Relaxed structures: Pm-3m MgAg(110) on Fm-3m SrS(100)

6 cells of MgAg(110) on 5 of SrS(100), with [001] along [01-3]; the film is strained by +2.5% and −3.4% in the plane and +1.4% along its normal. The learned potential PET-MAD placed the film on the substrate, for up to three pairs of terminations. DFT then relaxed up to 6 Å on each side of the interface, with the rest of the substrate held and the rest of the film rigid, and the same atoms of each slab alone.

The interface (30 Ag, 30 Mg, 30 S and 30 Sr atoms), relaxed in r2SCAN+rVV10:
120
Lattice="4.2603 8.5205 0 -8.5205 4.2603 0 0 0 40.96" pbc="T T F"
Sr -2.126 2.133 6.8
S -8.517 4.264 6.754
S -4.257 4.264 6.754
S 0.004 4.264 6.754
Sr -6.387 6.393 6.8
Sr -2.126 6.393 6.8
Sr 2.134 6.393 6.8
S -4.257 8.524 6.754
S 0.004 8.524 6.754
Sr -2.126 10.653 6.8
Sr -8.516 4.264 9.742
Sr -4.255 4.264 9.742
Sr 0.005 4.264 9.742
Sr -4.255 8.524 9.742
Sr 0.005 8.524 9.742
S -2.127 2.134 9.757
S -6.387 6.395 9.757
S -2.127 6.395 9.757
S 2.133 6.395 9.757
S -2.127 10.655 9.757
S 0 0 12.764
Sr -2.13 2.13 12.764
S -4.26 4.26 12.764
S 0 4.26 12.764
Sr -6.39 6.39 12.764
Sr -2.13 6.39 12.764
Sr 2.13 6.39 12.764
S -4.26 8.521 12.764
S 0 8.521 12.764
Sr -2.13 10.651 12.764
Sr 0 0 15.776
S -2.13 2.13 15.776
Sr -4.26 4.26 15.776
Sr 0 4.26 15.776
S -6.39 6.39 15.776
S -2.13 6.39 15.776
S 2.13 6.39 15.776
Sr -4.26 8.521 15.776
Sr 0 8.521 15.776
S -2.13 10.651 15.776
S -0.026 0.019 18.754
Sr -2.147 2.147 18.777
S 0.006 4.238 18.767
S -4.264 4.27 18.774
Sr -6.395 6.375 18.779
Sr -2.111 6.377 18.789
Sr 2.126 6.379 18.754
S -4.258 8.487 18.788
S -0.005 8.528 18.775
Sr -2.151 10.655 18.767
S 2.12 6.373 21.683
Sr 4.153 8.503 21.713
Sr -0.028 8.553 21.743
S -2.199 10.681 21.714
S -2.177 2.212 21.838
Sr 0.081 4.227 21.751
Sr -4.312 4.26 21.757
S -2.041 6.34 21.83
Sr -4.208 8.511 21.771
S -6.415 6.312 21.865
Mg -2.328 3.003 24.488
Mg -6.741 5.524 24.5
Mg -1.205 6.131 24.466
Ag 1.781 6.406 24.563
Mg -3.788 10.981 24.838
Ag -5.207 2.926 24.912
Ag -0.953 0.588 24.964
Ag 0.349 3.743 24.995
Ag -3.926 5.571 24.981
Ag -2.464 8.556 24.98
Mg -5.282 8.223 25.066
Mg 0.387 8.844 25.115
Ag -1.727 4.63 27.058
Ag -3.046 1.854 27.205
Mg -0.296 2.145 27.187
Ag -7.376 3.939 27.154
Mg 1.17 5.03 27.205
Ag -6.045 6.681 27.195
Mg -3.195 7.095 27.224
Ag -0.42 7.358 27.241
Mg 2.494 7.776 27.193
Mg -1.67 9.957 27.236
Mg -4.559 4.245 27.26
Ag -4.488 9.65 27.295
Ag -1.008 0.715 29.56
Ag -5.269 2.846 29.56
Mg -2.428 3.201 29.56
Ag 0.412 3.556 29.56
Mg -6.689 5.331 29.56
Ag -3.849 5.686 29.56
Mg -1.008 6.041 29.56
Ag 1.832 6.396 29.56
Mg -5.269 8.171 29.56
Ag -2.428 8.526 29.56
Mg 0.412 8.881 29.56
Mg -3.849 11.011 29.56
Ag -3.143 1.782 31.932
Mg -0.303 2.138 31.865
Ag -7.404 3.912 31.932
Mg -4.563 4.268 31.865
Ag -1.723 4.623 31.932
Mg 1.117 4.978 31.865
Ag -5.984 6.753 31.932
Mg -3.143 7.108 31.865
Ag -0.303 7.463 31.932
Mg 2.538 7.818 31.865
Ag -4.564 9.593 31.932
Mg -1.723 9.948 31.865
Ag -1.018 0.721 34.133
Ag -5.279 2.851 34.133
Ag 0.402 3.561 34.133
Ag -3.858 5.691 34.133
Ag 1.822 6.401 34.133
Ag -2.438 8.531 34.133
Mg -2.441 3.207 34.31
Mg -6.701 5.338 34.31
Mg -1.02 6.048 34.31
Mg -5.281 8.178 34.31
Mg 0.4 8.888 34.31
Mg -3.861 11.018 34.31

The strained slab of Pm-3m MgAg(110) alone (30 Ag and 30 Mg atoms), relaxed in r2SCAN+rVV10:
60
Lattice="4.2603 8.5205 0 -8.5205 4.2603 0 0 0 23.04" pbc="T T F"
Mg -2.448 3.2 6.739
Mg -6.709 5.331 6.74
Mg -1.028 6.041 6.741
Mg -5.288 8.171 6.741
Mg 0.391 8.881 6.741
Mg -3.867 11.011 6.741
Ag -1.029 0.715 6.924
Ag -5.289 2.847 6.923
Ag 0.391 3.556 6.924
Ag -3.869 5.686 6.924
Ag 1.812 6.396 6.924
Ag -2.449 8.525 6.924
Ag -3.147 1.777 9.158
Mg -0.307 2.13 9.191
Ag -7.409 3.906 9.158
Mg -4.568 4.261 9.191
Ag -1.728 4.616 9.158
Mg 1.113 4.971 9.191
Ag -5.989 6.745 9.157
Mg -3.149 7.101 9.192
Ag -0.309 7.455 9.158
Mg 2.532 7.811 9.191
Ag -4.568 9.587 9.158
Mg -1.727 9.941 9.191
Ag -1.008 0.705 11.524
Ag -5.268 2.836 11.524
Mg -2.428 3.191 11.524
Ag 0.412 3.546 11.524
Mg -6.689 5.321 11.524
Ag -3.848 5.676 11.524
Mg -1.008 6.031 11.524
Ag 1.832 6.386 11.524
Mg -5.268 8.161 11.524
Ag -2.428 8.516 11.524
Mg 0.412 8.871 11.524
Mg -3.848 11.001 11.524
Mg -0.303 2.128 13.829
Mg -4.563 4.258 13.829
Mg 1.118 4.968 13.829
Mg -3.143 7.098 13.829
Mg 2.538 7.808 13.829
Mg -1.722 9.938 13.829
Ag -3.143 1.772 13.895
Ag -7.404 3.902 13.895
Ag -1.723 4.612 13.895
Ag -5.983 6.743 13.895
Ag -0.303 7.453 13.895
Ag -4.563 9.583 13.895
Ag -1.018 0.711 16.096
Ag -5.278 2.841 16.096
Ag 0.402 3.551 16.096
Ag -3.858 5.681 16.096
Ag 1.822 6.391 16.096
Ag -2.438 8.521 16.096
Mg -2.44 3.197 16.273
Mg -6.701 5.328 16.273
Mg -1.02 6.038 16.273
Mg -5.28 8.168 16.273
Mg 0.4 8.878 16.273
Mg -3.86 11.008 16.273
